Relaxed crystal structures

La4Ga2O (I4/mmm), relaxed in r2SCAN+rVV10:
{"group": "I4/mmm", "cell": {"a": 4.849, "c": 16.324}, "sites": [["La", "4c", 0, 0.5, 0], ["La", "4e", 0, 0, 0.1796], ["Ga", "4e", 0, 0, 0.3662], ["O", "2a", 0, 0, 0]]}

Li2Ti2Sb2O (I4/mmm), relaxed in r2SCAN+rVV10:
{"group": "I4/mmm", "cell": {"a": 4.082, "c": 14.837}, "sites": [["Li", "4e", 0, 0, 0.1714], ["Ti", "4c", 0, 0.5, 0], ["Sb", "4e", 0, 0, 0.3622], ["O", "2a", 0, 0, 0]]}

Na2Ti2Sb2O (I4/mmm), relaxed in r2SCAN+rVV10:
{"group": "I4/mmm", "cell": {"a": 4.155, "c": 16.388}, "sites": [["Na", "4e", 0, 0, 0.1812], ["Ti", "4c", 0, 0.5, 0], ["Sb", "4e", 0, 0, 0.3781], ["O", "2a", 0, 0, 0]]}

Na2Ti2Sb2O (I4/mmm), no spin, relaxed in r2SCAN+rVV10:
{"group": "I4/mmm", "cell": {"a": 4.122, "c": 16.516}, "sites": [["Na", "4e", 0, 0, 0.1823], ["Ti", "4c", 0, 0.5, 0], ["Sb", "4e", 0, 0, 0.3782], ["O", "2a", 0, 0, 0]]}

Sr2TcO4 (I4/mmm), relaxed in r2SCAN+rVV10:
{"group": "I4/mmm", "cell": {"a": 3.912, "c": 12.638}, "sites": [["Sr", "4e", 0, 0, 0.3538], ["Tc", "2a", 0, 0, 0], ["O", "4c", 0, 0.5, 0], ["O", "4e", 0, 0, 0.1622]]}

Ca2AlO4 (I4/mmm), relaxed in r2SCAN+rVV10:
{"group": "I4/mmm", "cell": {"a": 3.686, "c": 11.712}, "sites": [["Ca", "4e", 0, 0, 0.3574], ["Al", "2a", 0, 0, 0], ["O", "4c", 0, 0.5, 0], ["O", "4e", 0, 0, 0.1631]]}

Sr2CuO4 (I4/mmm), relaxed in r2SCAN+rVV10:
{"group": "I4/mmm", "cell": {"a": 3.831, "c": 12.221}, "sites": [["Sr", "4e", 0, 0, 0.3589], ["Cu", "2a", 0, 0, 0], ["O", "4c", 0, 0.5, 0], ["O", "4e", 0, 0, 0.1562]]}
